Relaxed structures from a DFT study of gaseous RhCp(C4H6); name: (butadiene)(cyclopentadienyl)rhodium

They can include metastable forms and fragments. An ion may have rearranged or come apart. Learned potentials proposed many of the starting structures.

The cation of RhCp(C4H6) (9 C, 11 H and 1 Rh atoms, charge +1, doublet), relaxed in ωB97X-D3(BJ):
21
pbc="F F F"
Rh 0.176 0.083 -0.09
C -0.543 -0.231 1.976
C -0.24 -1.496 1.398
C 1.154 -1.501 1.051
C 1.722 -0.26 1.472
C 0.663 0.55 1.986
H -1.518 0.095 2.337
H -0.942 -2.314 1.236
H 1.697 -2.332 0.602
H 2.764 0.041 1.359
H 0.765 1.562 2.378
C -0.394 1.989 -0.983
C -1.395 1.037 -1.222
C -1.09 -0.247 -1.808
C 0.22 -0.597 -2.161
H -0.633 2.863 -0.374
H 0.475 2.098 -1.643
H -2.388 1.167 -0.781
H -1.869 -1.014 -1.775
H 0.435 -1.635 -2.425
H 0.94 0.142 -2.534

The anion of RhCp(C4H6) (9 C, 11 H and 1 Rh atoms, charge -1, doublet), relaxed in ωB97X-D3(BJ):
21
pbc="F F F"
Rh 0.032 0.156 0.005
C -0.911 -0.065 2.244
C -0.791 -1.352 1.63
C 0.593 -1.601 1.389
C 1.326 -0.444 1.788
C 0.385 0.501 2.323
H -1.842 0.417 2.546
H -1.609 -2.046 1.432
H 1.014 -2.507 0.95
H 2.41 -0.326 1.762
H 0.63 1.489 2.716
C 0.492 1.827 -1.204
C -0.797 1.28 -1.535
C -0.84 -0.068 -2.048
C 0.251 -0.799 -2.519
H 0.509 2.826 -0.746
H 1.345 1.652 -1.875
H -1.735 1.814 -1.347
H -1.828 -0.546 -2.077
H 0.134 -1.859 -2.763
H 1.233 -0.348 -2.671
